Relaxed crystal structures

MoGa15Si8Te8 (C2), relaxed in r2SCAN+rVV10:
{"group": "C2", "cell": {"a": 11.733, "b": 11.798, "c": 13.132, "beta": 116.2}, "sites": [["Mo", "2a", 0, 0, 0], ["Ga", "2a", 0, 0.4778, 0], ["Ga", "2b", 0, 0.2271, 0.5], ["Ga", "2b", 0, 0.7284, 0.5], ["Ga", "4c", 0.0959, 0.4998, 0.7467], ["Ga", "4c", 0.0975, 0.0031, 0.7521], ["Ga", "4c", 0.1004, 0.7523, 0.2491], ["Ga", "4c", 0.1027, 0.2544, 0.2508], ["Ga", "4c", 0.2462, 0.7805, 0.0026], ["Ga", "4c", 0.2491, 0.0281, 0.4998], ["Si", "4c", 0.0559, 0.8814, 0.8796], ["Si", "4c", 0.0623, 0.3768, 0.8749], ["Si", "4c", 0.063, 0.1285, 0.3742], ["Si", "4c", 0.0635, 0.6278, 0.3757], ["Te", "4c", 0.1856, 0.8789, 0.6255], ["Te", "4c", 0.1876, 0.3771, 0.6239], ["Te", "4c", 0.1883, 0.6257, 0.1258], ["Te", "4c", 0.1943, 0.1297, 0.1278]]}

FeGa15Si8Te8 (C2), relaxed in r2SCAN+rVV10:
{"group": "C2", "cell": {"a": 11.65, "b": 11.881, "c": 12.92, "beta": 115.52}, "sites": [["Fe", "2a", 0, 0, 0], ["Ga", "2a", 0, 0.4704, 0], ["Ga", "2b", 0, 0.2191, 0.5], ["Ga", "2b", 0, 0.7242, 0.5], ["Ga", "4c", 0.0874, 0.9971, 0.7624], ["Ga", "4c", 0.0992, 0.4973, 0.7474], ["Ga", "4c", 0.1027, 0.7443, 0.2468], ["Ga", "4c", 0.1064, 0.2518, 0.251], ["Ga", "4c", 0.2464, 0.7727, 0.0031], ["Ga", "4c", 0.2484, 0.0218, 0.503], ["Si", "4c", 0.0494, 0.8672, 0.8923], ["Si", "4c", 0.0634, 0.3706, 0.8735], ["Si", "4c", 0.0638, 0.6219, 0.3747], ["Si", "4c", 0.0658, 0.1224, 0.3725], ["Te", "4c", 0.1801, 0.8749, 0.6309], ["Te", "4c", 0.1877, 0.3699, 0.6217], ["Te", "4c", 0.1924, 0.6147, 0.1255], ["Te", "4c", 0.1927, 0.1252, 0.1258]]}

OsGa15Si8Te8 (C2), relaxed in r2SCAN+rVV10:
{"group": "C2", "cell": {"a": 11.761, "b": 11.715, "c": 13.048, "beta": 116.01}, "sites": [["Os", "2a", 0, 0, 0], ["Ga", "2a", 0, 0.4735, 0], ["Ga", "2b", 0, 0.2236, 0.5], ["Ga", "2b", 0, 0.7241, 0.5], ["Ga", "4c", 0.0943, 0.4966, 0.7467], ["Ga", "4c", 0.0965, 0.9978, 0.7555], ["Ga", "4c", 0.1011, 0.7526, 0.2468], ["Ga", "4c", 0.1034, 0.2472, 0.2493], ["Ga", "4c", 0.2464, 0.7757, 0.0027], ["Ga", "4c", 0.2487, 0.0249, 0.5026], ["Si", "4c", 0.0535, 0.8808, 0.8884], ["Si", "4c", 0.0615, 0.371, 0.8747], ["Si", "4c", 0.0625, 0.123, 0.3742], ["Si", "4c", 0.0644, 0.6263, 0.3741], ["Te", "4c", 0.1853, 0.8731, 0.6287], ["Te", "4c", 0.1867, 0.3748, 0.6228], ["Te", "4c", 0.1889, 0.6213, 0.1261], ["Te", "4c", 0.1942, 0.1201, 0.1256]]}

IrGa15Si8Te8 (C2), relaxed in r2SCAN+rVV10:
{"group": "C2", "cell": {"a": 11.777, "b": 11.697, "c": 12.981, "beta": 115.74}, "sites": [["Ir", "2a", 0, 0, 0], ["Ga", "2a", 0, 0.4689, 0], ["Ga", "2b", 0, 0.2191, 0.5], ["Ga", "2b", 0, 0.7192, 0.5], ["Ga", "4c", 0.0911, 0.4918, 0.7452], ["Ga", "4c", 0.096, 0.9934, 0.7584], ["Ga", "4c", 0.1007, 0.7491, 0.2454], ["Ga", "4c", 0.1054, 0.2412, 0.2479], ["Ga", "4c", 0.2469, 0.0203, 0.5027], ["Ga", "4c", 0.2467, 0.7711, 0.0022], ["Si", "4c", 0.0531, 0.8761, 0.8931], ["Si", "4c", 0.0608, 0.3649, 0.8746], ["Si", "4c", 0.0621, 0.1181, 0.373], ["Si", "4c", 0.0667, 0.622, 0.3746], ["Te", "4c", 0.1842, 0.8682, 0.6302], ["Te", "4c", 0.1868, 0.3703, 0.6227], ["Te", "4c", 0.189, 0.6162, 0.1259], ["Te", "4c", 0.1992, 0.1141, 0.1262]]}

CrGa15Si8Te8 (C2), relaxed in r2SCAN+rVV10:
{"group": "C2", "cell": {"a": 11.791, "b": 11.701, "c": 13.122, "beta": 115.82}, "sites": [["Cr", "2a", 0, 0, 0], ["Ga", "2a", 0, 0.4676, 0], ["Ga", "2b", 0, 0.2167, 0.5], ["Ga", "2b", 0, 0.7169, 0.5], ["Ga", "4c", 0.0896, 0.4892, 0.7442], ["Ga", "4c", 0.0986, 0.9905, 0.7541], ["Ga", "4c", 0.1008, 0.7446, 0.2488], ["Ga", "4c", 0.1036, 0.2411, 0.2497], ["Ga", "4c", 0.2461, 0.018, 0.4989], ["Ga", "4c", 0.246, 0.7705, 0.0021], ["Si", "4c", 0.0561, 0.8701, 0.8823], ["Si", "4c", 0.0606, 0.1163, 0.3728], ["Si", "4c", 0.0611, 0.3641, 0.8751], ["Si", "4c", 0.068, 0.618, 0.3773], ["Te", "4c", 0.186, 0.867, 0.6261], ["Te", "4c", 0.1865, 0.3672, 0.6236], ["Te", "4c", 0.1883, 0.6151, 0.1259], ["Te", "4c", 0.2042, 0.1173, 0.1327]]}

WGa15Si8Te8 (C2), relaxed in r2SCAN+rVV10:
{"group": "C2", "cell": {"a": 11.739, "b": 11.797, "c": 13.132, "beta": 116.2}, "sites": [["W", "2a", 0, 0, 0], ["Ga", "2a", 0, 0.4762, 0], ["Ga", "2b", 0, 0.2254, 0.5], ["Ga", "2b", 0, 0.7268, 0.5], ["Ga", "4c", 0.0953, 0.4977, 0.7463], ["Ga", "4c", 0.0975, 0.0014, 0.7523], ["Ga", "4c", 0.1006, 0.751, 0.2491], ["Ga", "4c", 0.1022, 0.253, 0.2512], ["Ga", "4c", 0.2457, 0.7791, 0.0027], ["Ga", "4c", 0.2492, 0.0266, 0.5001], ["Si", "4c", 0.0551, 0.8804, 0.8802], ["Si", "4c", 0.0624, 0.3751, 0.8751], ["Si", "4c", 0.0629, 0.1266, 0.3744], ["Si", "4c", 0.0635, 0.6265, 0.3755], ["Te", "4c", 0.1856, 0.8772, 0.6255], ["Te", "4c", 0.1874, 0.3756, 0.6236], ["Te", "4c", 0.1882, 0.6241, 0.1259], ["Te", "4c", 0.1942, 0.1278, 0.128]]}

CoGa15Si8Te8 (C2), relaxed in r2SCAN+rVV10:
{"group": "C2", "cell": {"a": 11.663, "b": 11.828, "c": 12.922, "beta": 115.68}, "sites": [["Co", "2a", 0, 0, 0], ["Ga", "2a", 0, 0.4774, 0], ["Ga", "2b", 0, 0.2269, 0.5], ["Ga", "2b", 0, 0.7309, 0.5], ["Ga", "4c", 0.0894, 0.0037, 0.7605], ["Ga", "4c", 0.1019, 0.5063, 0.7499], ["Ga", "4c", 0.103, 0.7536, 0.2467], ["Ga", "4c", 0.1051, 0.2564, 0.2495], ["Ga", "4c", 0.2475, 0.7794, 0.0027], ["Ga", "4c", 0.2498, 0.0289, 0.5042], ["Si", "4c", 0.0509, 0.8766, 0.8919], ["Si", "4c", 0.0632, 0.3778, 0.8733], ["Si", "4c", 0.0625, 0.6299, 0.3733], ["Si", "4c", 0.0659, 0.1287, 0.3734], ["Te", "4c", 0.1819, 0.8804, 0.6312], ["Te", "4c", 0.1868, 0.1283, 0.1212], ["Te", "4c", 0.187, 0.3781, 0.622], ["Te", "4c", 0.1918, 0.6229, 0.1256]]}

NiGa15Si8Te8 (C2), relaxed in r2SCAN+rVV10:
{"group": "C2", "cell": {"a": 11.652, "b": 11.792, "c": 12.864, "beta": 115.55}, "sites": [["Ni", "2a", 0, 0, 0], ["Ga", "2a", 0, 0.4689, 0], ["Ga", "2b", 0, 0.2181, 0.5], ["Ga", "2b", 0, 0.7227, 0.5], ["Ga", "4c", 0.0875, 0.9945, 0.7645], ["Ga", "4c", 0.1002, 0.4977, 0.749], ["Ga", "4c", 0.1015, 0.7475, 0.244], ["Ga", "4c", 0.1066, 0.247, 0.2485], ["Ga", "4c", 0.2456, 0.7713, 0.0018], ["Ga", "4c", 0.2492, 0.0208, 0.5055], ["Si", "4c", 0.0473, 0.8715, 0.9004], ["Si", "4c", 0.0633, 0.6231, 0.3725], ["Si", "4c", 0.0635, 0.3682, 0.8736], ["Si", "4c", 0.0657, 0.12, 0.3725], ["Te", "4c", 0.1808, 0.8723, 0.6332], ["Te", "4c", 0.187, 0.3702, 0.6213], ["Te", "4c", 0.1885, 0.1181, 0.1207], ["Te", "4c", 0.1926, 0.6137, 0.126]]}

RuGa15Si8Te8 (C2), relaxed in r2SCAN+rVV10:
{"group": "C2", "cell": {"a": 11.759, "b": 11.706, "c": 13.036, "beta": 115.94}, "sites": [["Ru", "2a", 0, 0, 0], ["Ga", "2a", 0, 0.4751, 0], ["Ga", "2b", 0, 0.2255, 0.5], ["Ga", "2b", 0, 0.7261, 0.5], ["Ga", "4c", 0.0944, 0.4992, 0.747], ["Ga", "4c", 0.0962, 0.9996, 0.7556], ["Ga", "4c", 0.1017, 0.7546, 0.2469], ["Ga", "4c", 0.1038, 0.2485, 0.2486], ["Ga", "4c", 0.2468, 0.7771, 0.0026], ["Ga", "4c", 0.2484, 0.0267, 0.5027], ["Si", "4c", 0.0539, 0.8817, 0.8882], ["Si", "4c", 0.0614, 0.3726, 0.8745], ["Si", "4c", 0.0626, 0.1249, 0.374], ["Si", "4c", 0.0648, 0.6282, 0.3742], ["Te", "4c", 0.1854, 0.8749, 0.629], ["Te", "4c", 0.1864, 0.3769, 0.6227], ["Te", "4c", 0.189, 0.6228, 0.1262], ["Te", "4c", 0.1945, 0.1215, 0.1253]]}
